Relaxed structures from a DFT study of these cases:
- interstitial F in Ti2N (P42/mnm)
- a neutral N vacancy in Ti2N (P42/mnm)
- F trapped at a vacancy of N in Ti2N (P42/mnm)
- a neutral Ti vacancy in Ti2N (P42/mnm)
- F trapped at a vacancy of Ti in Ti2N (P42/mnm)
- F migration by the interstitial mechanism in Ti2N (P42/mnm)

They can include metastable forms, forms that only their symmetry keeps from distorting, and reference structures, such as a clean host or a free molecule. Many lattices were held, and may come from another functional. Learned potentials proposed many of the starting structures, and made any amorphous part.

A supercell (1 F, 32 N and 64 Ti atoms), relaxed in r2SCAN:
97
Lattice="0 9.8862 6.0565 9.8862 0 -6.0565 0 9.8862 -6.0565" pbc="T T T"
Ti 8.906 10.892 -10.618
N 9.885 4.944 -9.085
Ti 8.404 8.428 -9.085
F 9.881 12.355 -9.086
Ti 8.894 5.966 -7.574
N 7.41 7.409 -7.571
Ti 5.945 8.872 -7.575
Ti 3.957 10.91 -7.572
Ti 8.907 10.892 -7.552
N 7.437 12.367 -7.581
Ti 8.897 15.875 -7.558
Ti 8.39 3.511 -6.068
Ti 6.415 6.393 -6.061
Ti 3.471 8.436 -6.06
Ti 8.404 8.431 -6.057
N 4.958 9.883 -6.062
N 9.883 9.884 -6.051
Ti 1.496 11.319 -6.068
Ti 6.436 11.336 -6.06
Ti 6.415 16.279 -6.053
Ti 8.39 13.397 -6.046
Ti 8.897 5.989 -4.556
Ti 0.99 8.841 -4.555
N 7.437 2.482 -4.533
Ti 5.902 3.912 -4.545
Ti 3.945 5.961 -4.543
N 2.48 7.416 -4.542
N 7.406 7.413 -4.542
Ti 5.941 8.868 -4.543
Ti 3.983 10.916 -4.545
Ti 8.892 10.9 -4.538
N 2.449 12.348 -4.534
N 7.417 12.359 -4.544
Ti 5.929 13.806 -4.542
Ti 3.942 15.843 -4.539
Ti 8.894 15.852 -4.54
N 7.41 17.296 -4.543
N 4.948 0.005 -3.029
Ti 6.41 1.475 -3.029
Ti 3.456 3.487 -3.029
Ti 8.23 3.696 -3.029
N 4.922 4.947 -3.029
Ti 1.479 6.394 -3.029
Ti 6.428 6.382 -3.029
Ti 3.458 8.446 -3.029
Ti 8.406 8.435 -3.029
N 0.001 9.846 -3.03
N 4.964 9.882 -3.029
Ti 1.654 11.137 -3.029
Ti 6.429 11.342 -3.029
Ti 3.476 13.354 -3.029
Ti 8.404 13.381 -3.029
N 4.938 14.825 -3.029
Ti 1.482 16.288 -3.029
Ti 6.417 16.28 -3.029
N 2.469 2.47 -1.514
Ti 0.994 3.929 -1.52
Ti 5.902 3.912 -1.512
Ti 3.945 5.96 -1.514
N 2.48 7.416 -1.516
N 7.406 7.413 -1.516
Ti 0.991 8.841 -1.502
Ti 5.941 8.869 -1.514
Ti 3.983 10.916 -1.513
Ti 8.892 10.9 -1.52
N 2.449 12.348 -1.524
N 7.416 12.359 -1.514
Ti 0.981 13.825 -1.495
Ti 5.929 13.806 -1.516
Ti 3.942 15.843 -1.518
N 2.477 17.306 -1.515
Ti 3.45 3.494 0.002
N 0.003 4.945 -0.007
N 4.928 4.946 0.005
Ti 1.482 6.398 0
Ti 3.471 8.436 0.003
Ti 8.404 8.431 0
N 4.958 9.883 0.005
N 9.884 9.883 -0.007
Ti 1.495 11.319 0.011
Ti 6.436 11.336 0.002
Ti 3.45 13.38 -0.003
N 0.003 14.832 0.006
N 4.928 14.833 -0.006
Ti 1.482 16.284 -0.001
Ti 0.981 3.938 1.494
N 2.476 7.42 1.514
Ti 0.992 8.864 1.516
Ti 5.944 8.872 1.518
Ti 3.957 10.91 1.515
N 2.469 12.357 1.513
Ti 0.994 13.816 1.519
N 0 4.983 3.028
Ti 3.469 8.436 3.028
N 0.001 9.885 3.028
Ti 1.482 11.334 3.028
Ti 0.992 8.864 4.539

A supercell (1 F, 31 N and 64 Ti atoms), relaxed in r2SCAN:
96
Lattice="0 9.8862 6.0565 9.8862 0 -6.0565 0 9.8862 -6.0565" pbc="T T T"
Ti 8.829 10.945 -10.533
Ti 8.422 8.421 -9.092
Ti 6.407 11.354 -9.074
Ti 8.418 13.366 -9.074
Ti 8.879 5.949 -7.568
N 7.415 7.414 -7.571
Ti 5.949 8.879 -7.569
Ti 3.941 10.893 -7.569
Ti 8.88 10.892 -7.582
N 7.411 12.361 -7.56
Ti 8.878 15.831 -7.569
Ti 8.425 3.466 -6.056
N 4.943 4.943 -6.056
N 9.883 4.941 -6.056
Ti 6.409 6.409 -6.056
Ti 3.467 8.424 -6.056
Ti 8.42 8.419 -6.056
N 4.941 9.883 -6.056
Ti 6.408 11.351 -6.056
Ti 8.422 13.364 -6.056
Ti 8.387 18.271 -6.056
N 7.411 12.361 -4.553
N 7.395 2.491 -4.534
Ti 5.947 3.94 -4.54
Ti 3.941 5.946 -4.54
Ti 8.879 5.949 -4.544
N 2.492 7.394 -4.534
N 7.415 7.414 -4.541
Ti 1.059 8.828 -4.476
Ti 5.949 8.879 -4.544
Ti 3.941 10.893 -4.544
Ti 8.88 10.892 -4.531
N 2.479 12.365 -4.541
Ti 5.948 13.825 -4.541
Ti 3.939 15.834 -4.541
Ti 8.879 15.831 -4.544
N 7.407 17.293 -4.541
N 4.944 0 -3.028
Ti 3.477 3.477 -3.028
N 0 4.943 -3.028
N 4.943 4.943 -3.026
Ti 1.468 6.406 -3.017
Ti 6.409 6.409 -3.028
Ti 3.481 8.418 -3.017
Ti 8.422 8.421 -3.02
N 0.001 9.886 -3.029
N 4.944 9.886 -3.028
Ti 1.465 11.351 -3.036
Ti 6.406 11.354 -3.039
Ti 3.478 13.363 -3.028
Ti 8.419 13.366 -3.039
N 4.943 14.829 -3.03
Ti 6.409 16.295 -3.028
Ti 8.827 10.944 -1.58
N 2.479 2.479 -1.514
Ti 1.008 3.941 -1.512
Ti 5.948 3.938 -1.515
Ti 3.939 5.947 -1.515
N 2.475 7.411 -1.503
N 7.407 7.407 -1.514
Ti 1.007 8.88 -1.525
Ti 5.946 8.879 -1.512
Ti 3.938 10.893 -1.512
N 2.472 12.358 -1.515
N 7.395 12.378 -1.522
Ti 1.007 13.823 -1.512
Ti 5.946 13.827 -1.515
Ti 3.941 15.832 -1.516
N 2.492 17.281 -1.522
F 0 -0.001 0
Ti 1.5 1.501 0
Ti 3.485 3.484 0
N 4.943 4.943 0
Ti 1.465 6.408 0
Ti 6.402 6.401 0
Ti 3.479 8.421 0
N 0 9.886 0
N 4.946 9.889 0
Ti 6.42 11.348 0
Ti 1.467 11.353 0
Ti 3.478 13.363 0
N 0.004 14.831 0
Ti 1.462 16.306 0
Ti 1.008 3.941 1.513
N 2.475 7.411 1.504
Ti 1.007 8.88 1.526
Ti 5.946 8.878 1.513
Ti 3.937 10.893 1.513
N 2.472 12.358 1.515
Ti 1.007 13.824 1.512
N 0 4.943 3.029
Ti 1.468 6.406 3.018
Ti 3.481 8.418 3.018
N 0 9.886 3.03
Ti 1.464 11.351 3.036
Ti 1.059 8.829 4.476

A supercell (1 F, 32 N and 63 Ti atoms), relaxed in r2SCAN:
96
Lattice="0 9.8862 6.0565 9.8862 0 -6.0565 0 9.8862 -6.0565" pbc="T T T"
Ti 8.87 10.9 -10.641
Ti 8.436 8.425 -9.085
Ti 8.886 5.947 -7.575
N 7.423 7.414 -7.571
Ti 5.966 8.889 -7.582
Ti 3.888 10.882 -7.571
Ti 8.872 10.882 -7.575
N 7.413 12.356 -7.573
Ti 8.874 15.83 -7.578
Ti 8.346 3.522 -6.056
N 4.942 4.942 -6.056
N 9.884 4.895 -6.056
Ti 6.404 6.42 -6.056
Ti 3.626 8.29 -6.056
Ti 8.434 8.42 -6.056
N 4.963 9.888 -6.056
F 2.406 9.974 -6.055
Ti 6.391 11.364 -6.056
Ti 3.428 13.309 -6.056
Ti 8.421 13.36 -6.056
N 9.88 14.834 -6.056
Ti 8.401 18.273 -6.056
Ti 1.008 8.93 -4.578
Ti 5.945 13.822 -4.551
N 7.393 2.48 -4.538
Ti 5.937 3.947 -4.542
Ti 3.925 5.935 -4.544
Ti 8.886 5.947 -4.537
N 2.47 7.443 -4.548
N 7.423 7.414 -4.541
Ti 5.966 8.889 -4.53
Ti 3.888 10.883 -4.542
Ti 8.872 10.882 -4.538
N 2.471 12.367 -4.503
N 7.413 12.356 -4.54
Ti 3.925 15.828 -4.547
Ti 8.874 15.83 -4.535
N 7.409 17.296 -4.541
Ti 3.501 3.481 -3.069
N 0.027 9.922 -3.067
N 4.932 0.014 -3.025
Ti 6.396 1.477 -3.031
Ti 8.422 3.472 -3.038
N 0.012 4.936 -3.023
N 4.947 4.948 -3.018
Ti 1.456 6.427 -3.037
Ti 6.407 6.411 -3.026
Ti 3.494 8.407 -3.019
Ti 8.436 8.425 -3.027
N 4.933 9.9 -3.031
Ti 1.478 11.393 -2.986
Ti 6.396 11.363 -3.025
Ti 3.501 13.367 -2.987
Ti 8.421 13.359 -3.018
N 0.012 14.822 -3.033
N 4.947 14.834 -3.037
Ti 6.407 16.297 -3.029
Ti 3.495 18.293 -3.037
N 2.471 2.481 -1.553
Ti 1.012 3.908 -1.524
Ti 5.945 3.936 -1.505
Ti 3.925 5.942 -1.508
N 2.46 7.411 -1.513
N 7.41 7.41 -1.515
Ti 1.005 8.891 -1.52
Ti 5.953 8.885 -1.516
Ti 3.935 10.887 -1.509
Ti 8.87 10.9 -1.471
N 2.474 12.366 -1.499
N 7.393 12.367 -1.518
Ti 1.012 13.843 -1.509
Ti 5.937 13.833 -1.514
Ti 3.925 15.821 -1.512
N 2.47 17.329 -1.509
N 4.915 4.921 0
Ti 1.456 6.396 0
Ti 6.392 6.401 0
Ti 3.476 8.417 0
N 0.001 9.89 0
N 4.942 9.88 0
N 9.802 9.889 0
Ti 1.456 11.355 0
Ti 6.395 11.361 0
Ti 3.482 13.367 0
Ti 1.464 16.304 0
Ti 1.013 3.908 1.525
N 2.46 7.411 1.513
Ti 1.005 8.891 1.521
Ti 5.952 8.885 1.516
Ti 3.935 10.887 1.51
N 2.474 12.366 1.499
Ti 1.012 13.843 1.509
Ti 1.456 6.427 3.037
Ti 1.478 11.394 2.986
N 0.027 9.921 3.068
Ti 1.011 8.932 4.579
